Relaxed structures from a DFT study of the ligand transfer F* + Sn(acac)2 → acac* + SnF(acac), which hands acac to a top Ga atom (originally bonded to 3 F and 2 O) on fluorinated β-Ga2O3(010), with 11.6 F per nm²

They can include metastable forms and reference structures, such as a clean host or a free molecule. Learned potentials proposed many of the starting structures, and made any amorphous part.

A slab (C10F32Ga48H14O60Sn), relaxed in r2SCAN+rVV10 with the first 48 atoms held:
165
Lattice="11.595 0 0 -2.9132 11.8541 0 0 0 30" pbc="T T F"
F 0.421 1.846 6.002
F 6.207 1.847 6.006
F 2.45 10.017 6.001
F 8.243 10.016 6
F 1.438 5.93 6.186
F 7.235 5.929 6.186
F 4.337 5.929 6.371
F 10.134 5.93 6.371
Ga 0.072 5.023 7.224
Ga 5.868 5.022 7.224
Ga 2.802 6.839 7.224
Ga 8.6 6.838 7.224
F 1.545 0.019 7.572
F 7.342 0.02 7.572
Ga 1.18 1.976 7.566
Ga 6.975 1.976 7.567
O 1.456 3.825 7.609
F 4.438 3.794 7.647
O 7.253 3.825 7.608
F 10.237 3.793 7.646
O 1.418 8.035 7.608
O 7.216 8.034 7.609
F -1.565 8.067 7.646
F 4.232 8.066 7.645
Ga 1.692 9.885 7.566
Ga 7.489 9.884 7.566
F 1.327 11.842 7.574
F 7.126 11.844 7.573
O 0.003 5.939 8.832
O 2.871 5.923 8.832
O 5.801 5.938 8.832
O 8.669 5.922 8.832
O 2.711 2.022 8.922
O 8.508 2.022 8.923
Ga 2.882 4.02 8.894
Ga 8.68 4.019 8.893
Ga -0.009 7.841 8.893
Ga 5.79 7.84 8.894
O 0.161 9.838 8.921
O 5.959 9.839 8.92
Ga 4.268 1.071 9.055
Ga 10.066 1.071 9.054
O 0.104 1.823 9.086
O 5.9 1.823 9.087
O 2.77 10.037 9.085
O 8.567 10.038 9.085
Ga -1.396 10.79 9.053
Ga 4.402 10.79 9.053
Ga 5.764 4.84 10.316
Ga -0.056 4.853 10.336
Ga 2.912 7.021 10.309
Ga 8.711 7.016 10.309
O 4.151 3.968 10.38
O 9.941 3.958 10.39
O -1.278 7.899 10.373
O 4.516 7.9 10.378
Ga 1.347 1.87 10.543
O 7.323 3.826 10.478
O 1.535 3.864 10.461
O 1.346 8.028 10.473
O 7.13 8.008 10.462
Ga 7.32 9.996 10.549
O 10.067 0.049 10.573
O 4.257 0.081 10.606
Ga 7.135 1.843 10.577
Ga 1.543 10.024 10.567
O -1.393 11.813 10.572
O 4.413 11.784 10.611
O 8.606 5.97 11.824
Ga 8.764 4.049 11.939
Ga 2.958 4.102 11.885
O 0.047 5.875 11.877
O 5.836 5.853 11.862
O 2.818 6.017 11.858
Ga -0.09 7.793 11.884
Ga 5.693 7.771 11.89
O 0.155 1.992 12.04
O 8.584 2.049 12
O 2.78 2.098 11.988
O 0.094 9.798 11.973
O 5.885 9.776 11.995
Ga 10.166 1.078 12.102
O 5.988 1.896 12.122
O 8.518 9.873 12.05
O 2.701 9.969 12.1
Ga -1.486 10.78 12.097
Ga 4.352 1.089 12.167
Ga 4.327 10.813 12.203
Ga 8.66 6.968 13.34
O 4.177 4.106 13.387
O 9.937 4.138 13.434
Ga 5.842 4.785 13.363
Ga -0.03 4.864 13.43
Ga 2.828 7.053 13.368
O -1.328 7.769 13.36
O 4.479 7.764 13.407
Ga 1.419 1.933 13.507
O 7.395 3.871 13.509
O 1.571 3.972 13.492
O 7.093 7.897 13.467
O 1.28 8.003 13.511
Ga 7.256 9.929 13.516
O 1.446 0.019 13.574
Ga 7.272 1.883 13.614
Ga 1.419 10.014 13.563
O 7.236 11.835 13.58
O 4.286 0.066 13.716
O 4.393 11.812 13.783
F -0.075 2.137 14.738
F 8.783 9.665 14.795
O -0.005 9.78 14.833
F 2.956 9.838 14.787
F 5.712 2.077 14.851
O 8.691 2.115 14.895
O 2.736 2.201 14.86
Ga 3.018 4.047 14.855
F 5.893 5.866 14.85
F 0.146 6.007 14.861
F 2.798 6.017 14.88
F 8.646 5.976 14.864
Ga 5.672 7.8 14.854
Ga -0.23 7.928 14.859
O 5.934 9.645 14.852
Ga 8.89 3.983 15.097
Ga 10.117 0.942 15.166
Ga -1.444 10.938 15.172
Ga 4.034 1.022 15.297
Ga 4.601 10.771 15.358
F 8.678 11.851 16.037
F 10.324 4.041 16.17
F 2.633 0.023 16.271
F 6.066 11.793 16.251
F 3.61 4.206 16.495
F -0.785 7.807 16.523
O 7.564 4.169 16.557
F 5.259 7.662 16.561
H 3.201 8.245 16.694
H 1.649 9.122 16.69
F 4.942 0.771 16.844
H 8.19 7.039 16.956
O 3.918 10.803 17.116
H 9.464 5.853 17.211
C 2.506 8.819 17.301
Sn 6.867 1.713 17.499
C 7.471 5.092 17.466
C 8.49 6.181 17.562
C 3.133 10.058 17.844
H 2.13 8.195 18.107
O 5.395 2.988 18.298
C 6.424 5.14 18.386
C 5.408 4.218 18.646
H 8.564 6.528 18.592
H 3.345 4.546 18.808
H 6.365 6.064 18.945
C 2.847 10.389 19.163
O 6.575 0.766 19.432
C 4.222 4.644 19.451
H 2.292 9.641 19.71
H 4.304 5.671 19.799
C 3.172 11.546 19.891
H 4.088 3.966 20.296
C 2.883 11.564 21.365
H 5.027 0.46 21.56
H 2.554 10.6 21.745
H 6.694 0.031 21.895

A slab (C10F32Ga48H14O60Sn), relaxed in r2SCAN+rVV10 with the first 48 atoms held:
165
Lattice="11.595 0 0 -2.9132 11.8541 0 0 0 30" pbc="T T F"
F 0.421 1.846 6.002
F 6.207 1.847 6.006
F 2.45 10.017 6.001
F 8.243 10.016 6
F 1.438 5.93 6.186
F 7.235 5.929 6.186
F 4.337 5.929 6.371
F 10.134 5.93 6.371
Ga 0.072 5.023 7.224
Ga 5.868 5.022 7.224
Ga 2.802 6.839 7.224
Ga 8.6 6.838 7.224
F 1.545 0.019 7.572
F 7.342 0.02 7.572
Ga 1.18 1.976 7.566
Ga 6.975 1.976 7.567
O 1.456 3.825 7.609
F 4.438 3.794 7.647
O 7.253 3.825 7.608
F 10.237 3.793 7.646
O 1.418 8.035 7.608
O 7.216 8.034 7.609
F -1.565 8.067 7.646
F 4.232 8.066 7.645
Ga 1.692 9.885 7.566
Ga 7.489 9.884 7.566
F 1.327 11.842 7.574
F 7.126 11.844 7.573
O 0.003 5.939 8.832
O 2.871 5.923 8.832
O 5.801 5.938 8.832
O 8.669 5.922 8.832
O 2.711 2.022 8.922
O 8.508 2.022 8.923
Ga 2.882 4.02 8.894
Ga 8.68 4.019 8.893
Ga -0.009 7.841 8.893
Ga 5.79 7.84 8.894
O 0.161 9.838 8.921
O 5.959 9.839 8.92
Ga 4.268 1.071 9.055
Ga 10.066 1.071 9.054
O 0.104 1.823 9.086
O 5.9 1.823 9.087
O 2.77 10.037 9.085
O 8.567 10.038 9.085
Ga -1.396 10.79 9.053
Ga 4.402 10.79 9.053
Ga 5.764 4.845 10.319
Ga -0.035 4.851 10.321
Ga 2.906 7.021 10.311
Ga 8.713 7.011 10.322
O 4.157 3.969 10.374
O 9.956 3.969 10.372
O -1.282 7.899 10.376
O 4.515 7.895 10.374
O 1.54 3.85 10.468
O 7.332 3.841 10.47
O 1.34 8.028 10.471
O 7.134 8.004 10.466
O 4.264 0.082 10.618
O 10.068 0.054 10.584
Ga 7.131 1.849 10.563
Ga 1.347 1.86 10.559
Ga 1.529 10.024 10.571
Ga 7.33 9.997 10.557
O -1.395 11.805 10.58
O 4.416 11.793 10.586
Ga 2.983 4.083 11.885
Ga 8.78 4.066 11.887
O 0.06 5.889 11.851
O 5.859 5.858 11.867
O 2.816 6 11.851
O 8.603 5.98 11.856
Ga -0.104 7.808 11.896
Ga 5.694 7.771 11.885
O 2.794 2.084 11.999
O 8.593 2.077 11.975
O 0.086 9.797 11.992
O 5.89 9.763 11.984
Ga 10.163 1.076 12.123
O 5.972 1.937 12.088
O 0.167 1.97 12.073
O 2.687 9.944 12.1
O 8.51 9.877 12.069
Ga -1.492 10.78 12.115
Ga 4.32 10.771 12.128
Ga 4.362 1.064 12.21
O 4.207 4.112 13.379
O 10.007 4.126 13.37
Ga 5.851 4.834 13.394
Ga 0.037 4.885 13.383
Ga 2.81 7.043 13.361
Ga 8.617 6.968 13.399
O -1.353 7.728 13.375
O 4.463 7.746 13.367
Ga 1.445 1.919 13.544
O 1.596 3.945 13.495
O 7.414 3.897 13.522
O 7.065 7.926 13.527
O 1.247 7.967 13.508
Ga 7.241 9.932 13.546
O 1.461 0.012 13.601
Ga 7.256 1.88 13.555
Ga 1.444 10.001 13.614
O 4.406 11.838 13.619
O 7.25 11.834 13.607
O 4.328 0.057 13.779
F 5.716 2.113 14.765
O 8.698 2.086 14.826
F -0.099 2.157 14.81
F 2.749 5.98 14.848
O -0.003 9.731 14.845
F 3.003 9.68 14.772
F 8.782 9.699 14.81
O 2.786 2.165 14.877
Ga 8.921 3.937 14.883
Ga 3.066 4.008 14.854
F 0.09 5.939 14.886
F 5.879 5.914 14.884
F 8.569 5.908 14.902
Ga -0.258 7.893 14.874
Ga 5.553 7.877 14.872
O 5.848 9.721 14.86
Ga 10.104 0.904 15.208
Ga -1.387 10.933 15.194
Ga 4.497 10.921 15.236
Ga 4.207 1.053 15.419
F 0.043 0.007 16.075
F 3.202 11.742 16.194
F -0.109 11.794 16.279
F 5.954 11.837 16.284
F 9.777 4.101 16.412
F 3.74 4.299 16.448
F -0.953 7.734 16.48
F 4.893 7.741 16.492
O 4.612 1.765 17.145
H 1.981 1.842 17.285
Sn 6.74 3.122 17.485
H 9.829 6.119 18.138
C 3.902 1.661 18.241
C 2.474 2.075 18.224
H 3.694 6.124 18.163
H 2.483 3.167 18.325
O 5.366 4.16 18.717
C 5.568 5.431 18.817
C 6.829 6.032 18.768
H 6.867 7.112 18.809
O 6.806 1.516 18.888
O 8.128 4.051 18.865
C 8.041 5.327 18.904
C 4.338 6.244 19.037
H 1.921 1.65 19.06
C 9.318 6.071 19.106
H 4.556 7.299 19.18
C 4.499 1.249 19.418
H 9.163 7.087 19.462
C 5.879 1.053 19.622
H 9.964 5.515 19.785
H 3.801 5.846 19.902
H 3.847 1.054 20.258
H 3.995 11.262 20.45
C 6.344 0.271 20.81
H 7.035 0.878 21.397
H 2.609 11.781 21.433

A slab (C10F32Ga48H14O60Sn), relaxed in r2SCAN+rVV10 with the first 48 atoms held:
165
Lattice="11.595 0 0 -2.9132 11.8541 0 0 0 30" pbc="T T F"
F 0.421 1.846 6.002
F 6.207 1.847 6.006
F 2.45 10.017 6.001
F 8.243 10.016 6
F 1.438 5.93 6.186
F 7.235 5.929 6.186
F 4.337 5.929 6.371
F 10.134 5.93 6.371
Ga 0.072 5.023 7.224
Ga 5.868 5.022 7.224
Ga 2.802 6.839 7.224
Ga 8.6 6.838 7.224
F 1.545 0.019 7.572
F 7.342 0.02 7.572
Ga 1.18 1.976 7.566
Ga 6.975 1.976 7.567
O 1.456 3.825 7.609
F 4.438 3.794 7.647
O 7.253 3.825 7.608
F 10.237 3.793 7.646
O 1.418 8.035 7.608
O 7.216 8.034 7.609
F -1.565 8.067 7.646
F 4.232 8.066 7.645
Ga 1.692 9.885 7.566
Ga 7.489 9.884 7.566
F 1.327 11.842 7.574
F 7.126 11.844 7.573
O 0.003 5.939 8.832
O 2.871 5.923 8.832
O 5.801 5.938 8.832
O 8.669 5.922 8.832
O 2.711 2.022 8.922
O 8.508 2.022 8.923
Ga 2.882 4.02 8.894
Ga 8.68 4.019 8.893
Ga -0.009 7.841 8.893
Ga 5.79 7.84 8.894
O 0.161 9.838 8.921
O 5.959 9.839 8.92
Ga 4.268 1.071 9.055
Ga 10.066 1.071 9.054
O 0.104 1.823 9.086
O 5.9 1.823 9.087
O 2.77 10.037 9.085
O 8.567 10.038 9.085
Ga -1.396 10.79 9.053
Ga 4.402 10.79 9.053
Ga 5.764 4.843 10.314
Ga -0.035 4.852 10.323
Ga 2.906 7.02 10.312
Ga 8.712 7.01 10.323
O 4.158 3.968 10.369
O 9.956 3.971 10.374
O -1.281 7.897 10.377
O 4.513 7.898 10.372
O 1.539 3.849 10.467
O 7.333 3.841 10.469
O 1.34 8.027 10.472
O 7.135 8.006 10.466
O 4.265 0.082 10.62
O 10.068 0.055 10.586
Ga 1.346 1.858 10.56
Ga 7.131 1.85 10.566
Ga 1.529 10.024 10.571
Ga 7.331 9.999 10.557
O -1.395 11.803 10.581
O 4.415 11.794 10.585
Ga 2.982 4.078 11.878
Ga 8.781 4.065 11.891
O 0.062 5.883 11.857
O 5.861 5.864 11.857
O 2.816 5.996 11.851
O 8.604 5.982 11.859
Ga -0.102 7.803 11.895
Ga 5.692 7.774 11.88
O 2.793 2.082 11.997
O 8.593 2.078 11.977
O 0.087 9.793 11.992
O 5.889 9.764 11.984
Ga 10.164 1.079 12.124
O 5.971 1.941 12.09
O 0.169 1.971 12.075
O 2.688 9.943 12.099
O 8.508 9.88 12.072
Ga -1.49 10.777 12.115
Ga 4.318 10.774 12.126
Ga 4.362 1.064 12.215
O 4.219 4.107 13.358
O 10.008 4.126 13.377
Ga 5.859 4.834 13.377
Ga 0.041 4.875 13.389
Ga 2.811 7.028 13.368
Ga 8.618 6.972 13.4
O -1.351 7.731 13.375
O 4.46 7.741 13.362
Ga 1.451 1.916 13.548
O 1.605 3.939 13.5
O 7.422 3.905 13.509
O 7.067 7.932 13.53
O 1.253 7.961 13.511
Ga 7.237 9.939 13.547
O 1.458 0.01 13.601
Ga 7.249 1.886 13.562
Ga 1.446 10.002 13.612
O 4.399 11.843 13.615
O 7.241 11.839 13.61
O 4.335 0.057 13.782
F -0.097 2.149 14.806
F 5.737 2.132 14.79
O 8.683 2.09 14.838
Ga 3.1 3.99 14.84
O -0.002 9.731 14.84
F 3.009 9.664 14.771
F 8.781 9.701 14.815
O 2.812 2.152 14.871
Ga 8.919 3.939 14.892
F 0.098 5.941 14.886
F 5.886 5.922 14.865
F 8.584 5.918 14.912
F 2.768 5.957 14.857
Ga -0.251 7.892 14.87
Ga 5.551 7.889 14.861
O 5.834 9.729 14.857
Ga 10.088 0.909 15.213
Ga -1.389 10.934 15.193
Ga 4.475 10.932 15.231
Ga 4.243 1.035 15.446
F 0.017 0.006 16.077
F 3.123 11.74 16.148
F -0.123 11.788 16.28
F 5.913 11.836 16.278
F 9.819 4.05 16.404
F 3.869 4.248 16.403
F -0.936 7.747 16.484
F 4.916 7.712 16.489
H 2.024 2.138 17.113
O 4.608 1.741 17.178
Sn 6.764 3.993 17.368
C 2.373 1.953 18.124
C 3.868 1.966 18.201
H 1.995 0.975 18.431
O 5.365 5.105 18.476
H 3.634 7.048 18.468
H -1.746 7.134 18.477
O 8.16 5.073 18.557
H 1.968 2.701 18.804
O 6.728 2.549 18.903
C 5.532 6.282 18.962
C 8.005 6.261 19.008
C 6.768 6.897 19.166
C 4.265 6.967 19.355
C 9.268 6.961 19.387
C 4.44 2.202 19.46
H 6.766 7.905 19.552
C 5.789 2.372 19.761
H 4.44 7.955 19.774
H 9.085 7.909 19.889
H 9.865 6.306 20.025
H 3.735 6.345 20.08
H 3.749 2.247 20.29
C 6.233 2.398 21.191
H 7.06 1.697 21.315
H 6.628 3.393 21.415
H 5.434 2.154 21.887

A slab (C5F31Ga48H7O58), relaxed in r2SCAN+rVV10 with the first 48 atoms held:
149
Lattice="11.595 0 0 -2.9132 11.8541 0 0 0 30" pbc="T T F"
F 0.421 1.846 6.002
F 6.207 1.847 6.006
F 2.45 10.017 6.001
F 8.243 10.016 6
F 1.438 5.93 6.186
F 7.235 5.929 6.186
F 4.337 5.929 6.371
F 10.134 5.93 6.371
Ga 0.072 5.023 7.224
Ga 5.868 5.022 7.224
Ga 2.802 6.839 7.224
Ga 8.6 6.838 7.224
F 1.545 0.019 7.572
F 7.342 0.02 7.572
Ga 1.18 1.976 7.566
Ga 6.975 1.976 7.567
O 1.456 3.825 7.609
F 4.438 3.794 7.647
O 7.253 3.825 7.608
F 10.237 3.793 7.646
O 1.418 8.035 7.608
O 7.216 8.034 7.609
F -1.565 8.067 7.646
F 4.232 8.066 7.645
Ga 1.692 9.885 7.566
Ga 7.489 9.884 7.566
F 1.327 11.842 7.574
F 7.126 11.844 7.573
O 0.003 5.939 8.832
O 2.871 5.923 8.832
O 5.801 5.938 8.832
O 8.669 5.922 8.832
O 2.711 2.022 8.922
O 8.508 2.022 8.923
Ga 2.882 4.02 8.894
Ga 8.68 4.019 8.893
Ga -0.009 7.841 8.893
Ga 5.79 7.84 8.894
O 0.161 9.838 8.921
O 5.959 9.839 8.92
Ga 4.268 1.071 9.055
Ga 10.066 1.071 9.054
O 0.104 1.823 9.086
O 5.9 1.823 9.087
O 2.77 10.037 9.085
O 8.567 10.038 9.085
Ga -1.396 10.79 9.053
Ga 4.402 10.79 9.053
Ga -0.033 4.848 10.319
Ga 5.763 4.848 10.323
Ga 2.906 7.013 10.317
Ga 8.715 7.014 10.318
O 4.155 3.975 10.386
O 9.955 3.972 10.377
O -1.281 7.903 10.375
O 4.515 7.889 10.374
O 7.335 3.848 10.468
O 1.541 3.853 10.469
O 1.341 8.023 10.47
O 7.132 8.002 10.465
O 4.266 0.079 10.615
O 10.065 0.054 10.584
Ga 1.351 1.86 10.555
Ga 7.13 1.854 10.56
Ga 1.531 10.021 10.569
Ga 7.329 9.997 10.557
O -1.396 11.801 10.583
O 4.414 11.797 10.584
O 0.059 5.889 11.847
Ga 2.985 4.079 11.907
Ga 8.775 4.079 11.891
O 5.848 5.852 11.879
O 2.817 5.994 11.861
O 8.604 5.991 11.856
Ga -0.1 7.805 11.894
Ga 5.696 7.771 11.883
O 2.792 2.089 11.978
O 8.592 2.086 11.974
O 0.09 9.791 11.988
O 5.891 9.764 11.979
Ga 10.159 1.078 12.12
O 0.163 1.97 12.065
O 5.966 1.958 12.075
O 2.694 9.927 12.093
O 8.506 9.871 12.069
Ga -1.492 10.767 12.115
Ga 4.319 10.767 12.12
Ga 4.36 1.072 12.2
O 10.004 4.136 13.386
Ga 5.832 4.83 13.408
Ga 0.032 4.896 13.383
Ga 2.822 7.038 13.37
Ga 8.624 6.991 13.392
O -1.338 7.735 13.377
O 4.469 7.757 13.361
Ga 1.431 1.898 13.53
Ga 7.261 1.889 13.54
O 1.579 3.94 13.504
O 7.414 3.919 13.519
O 4.179 4.124 13.457
O 7.065 7.936 13.531
O 1.258 7.963 13.518
Ga 7.24 9.939 13.553
Ga 1.442 9.996 13.6
O 4.394 11.843 13.605
O 7.231 11.838 13.605
O -1.468 11.853 13.597
O 4.35 0.045 13.748
F 5.773 2.148 14.744
O 2.822 2.111 14.784
O 8.69 2.098 14.822
F -0.116 2.159 14.799
O 0.003 9.75 14.842
F 3.008 9.671 14.78
F 8.79 9.71 14.808
Ga 2.971 3.95 14.898
Ga 8.901 3.956 14.881
F 0.11 5.938 14.889
F 5.882 5.914 14.897
F 8.586 5.936 14.887
F 2.845 5.983 14.859
Ga -0.247 7.907 14.882
Ga 5.556 7.889 14.867
O 5.831 9.733 14.861
Ga 10.078 0.905 15.209
Ga 4.456 10.931 15.218
Ga -1.379 10.957 15.212
Ga 4.253 1.014 15.401
F 11.589 0.008 16.066
F 3.07 11.77 16.12
F -0.112 11.84 16.282
F 5.862 11.852 16.268
F -0.896 7.744 16.497
F 4.877 7.719 16.479
F 9.397 4.096 16.552
O 2.776 4.27 16.694
H 7.105 2.068 16.926
O 4.379 2.052 16.953
C 5.221 2.842 17.51
C 3.594 4.716 17.595
H 3.189 6.775 17.656
C 6.585 2.347 17.846
C 4.825 4.132 17.891
C 3.114 5.915 18.328
H 6.506 1.433 18.438
H 7.176 3.092 18.373
H 5.484 4.683 18.546
H 2.059 5.782 18.573
H 3.696 6.118 19.223

A slab (C10F32Ga48H14O60Sn), relaxed in r2SCAN+rVV10 with the first 48 atoms held:
165
Lattice="11.595 0 0 -2.9132 11.8541 0 0 0 30" pbc="T T F"
F 0.421 1.846 6.002
F 6.207 1.847 6.006
F 2.45 10.017 6.001
F 8.243 10.016 6
F 1.438 5.93 6.186
F 7.235 5.929 6.186
F 4.337 5.929 6.371
F 10.134 5.93 6.371
Ga 0.072 5.023 7.224
Ga 5.868 5.022 7.224
Ga 2.802 6.839 7.224
Ga 8.6 6.838 7.224
F 1.545 0.019 7.572
F 7.342 0.02 7.572
Ga 1.18 1.976 7.566
Ga 6.975 1.976 7.567
O 1.456 3.825 7.609
F 4.438 3.794 7.647
O 7.253 3.825 7.608
F 10.237 3.793 7.646
O 1.418 8.035 7.608
O 7.216 8.034 7.609
F -1.565 8.067 7.646
F 4.232 8.066 7.645
Ga 1.692 9.885 7.566
Ga 7.489 9.884 7.566
F 1.327 11.842 7.574
F 7.126 11.844 7.573
O 0.003 5.939 8.832
O 2.871 5.923 8.832
O 5.801 5.938 8.832
O 8.669 5.922 8.832
O 2.711 2.022 8.922
O 8.508 2.022 8.923
Ga 2.882 4.02 8.894
Ga 8.68 4.019 8.893
Ga -0.009 7.841 8.893
Ga 5.79 7.84 8.894
O 0.161 9.838 8.921
O 5.959 9.839 8.92
Ga 4.268 1.071 9.055
Ga 10.066 1.071 9.054
O 0.104 1.823 9.086
O 5.9 1.823 9.087
O 2.77 10.037 9.085
O 8.567 10.038 9.085
Ga -1.396 10.79 9.053
Ga 4.402 10.79 9.053
Ga 5.752 4.847 10.337
Ga -0.046 4.86 10.343
Ga 2.918 7.01 10.314
Ga 8.716 7.015 10.317
O 4.143 3.961 10.389
O 9.939 3.99 10.403
O -1.275 7.907 10.381
O 4.519 7.896 10.372
O 1.527 3.845 10.477
O 7.335 3.859 10.459
O 1.344 8.016 10.469
O 7.136 8.011 10.467
Ga 1.529 10.014 10.549
O 4.263 0.069 10.599
O 10.073 0.064 10.6
Ga 1.333 1.87 10.559
Ga 7.143 1.879 10.554
Ga 7.319 10.007 10.553
O -1.386 11.812 10.563
O 4.422 11.819 10.563
O 2.807 5.981 11.845
Ga 2.969 4.064 11.924
Ga 8.76 4.107 11.946
O 5.821 5.845 11.895
O 0.035 5.862 11.904
O 8.625 6.033 11.874
Ga -0.086 7.782 11.892
Ga 5.708 7.758 11.883
O 2.784 2.05 12.013
O 8.602 2.079 11.978
O 0.108 9.801 11.987
O 5.885 9.79 11.969
O 0.171 1.927 12.085
O 5.973 1.953 12.071
O 8.488 9.911 12.087
O 2.713 9.954 12.06
Ga -1.49 10.755 12.054
Ga 4.329 10.809 12.097
Ga 4.375 1.074 12.158
Ga 10.156 1.066 12.167
Ga 2.843 7.014 13.348
O 4.457 7.8 13.328
O 7.388 3.935 13.426
O 4.144 4.056 13.436
Ga 0.009 4.787 13.426
Ga 5.787 4.8 13.444
Ga 8.649 7.054 13.39
O -1.339 7.899 13.38
Ga 1.457 1.867 13.543
Ga 7.299 1.946 13.523
O 1.592 3.878 13.489
O 9.937 4.151 13.472
O 1.29 7.971 13.463
O 7.075 7.983 13.513
Ga 1.497 10.004 13.539
Ga 7.169 9.968 13.537
O 7.276 0.019 13.593
O -1.445 11.782 13.586
O 10.118 0.004 13.698
O 4.332 0.067 13.724
F 3.013 9.63 14.749
F -0.013 1.974 14.803
F 5.811 2.176 14.796
O 8.667 2.169 14.839
F 0.174 6.009 14.812
F 5.901 6.002 14.835
Ga -0.157 7.885 14.834
F 2.897 6.01 14.864
F 8.717 6.078 14.918
Ga 5.521 7.896 14.858
O 0.209 9.741 14.931
O 5.806 9.739 14.862
O 2.745 2.003 14.998
Ga 2.997 3.983 15
F 8.67 9.81 14.969
Ga -1.32 10.682 15.021
Ga 8.797 4.041 15.063
Ga 4.388 10.902 15.171
Ga 9.907 0.951 15.305
Ga 4.405 1.1 15.323
F 2.893 11.721 16.028
F 4.335 3.944 16.19
O 1.54 4.213 16.24
F 7.434 4.194 16.204
F 8.442 0.015 16.282
O 10.326 4.158 16.253
F -0.946 7.812 16.41
F 4.751 7.767 16.438
F -1.191 11.511 16.606
F 10.885 0.626 16.781
O 3.912 1.265 17.178
H 3.119 6.247 17.195
Sn 1.489 1.696 17.281
H 5.986 2.938 17.286
C -1.12 4.85 17.321
C 1.396 4.973 17.276
H 8.798 6.132 17.408
H 6.67 1.341 17.508
C 0.145 5.175 17.849
C 2.597 5.598 17.903
C 6.033 2.092 17.977
C 9.276 5.378 18.038
C 4.675 1.551 18.219
H 8.537 4.589 18.174
H 3.323 4.822 18.16
H 0.129 5.787 18.739
H 2.329 6.172 18.787
H 6.494 2.406 18.911
H 9.548 5.833 18.986
O 2.009 0.541 19.156
C 4.216 1.361 19.508
C 2.996 0.758 19.908
H 4.917 1.594 20.297
C 2.873 0.337 21.344
H -1.033 11.79 21.532
H 0.712 11.434 21.577
H 3.062 1.187 22.003
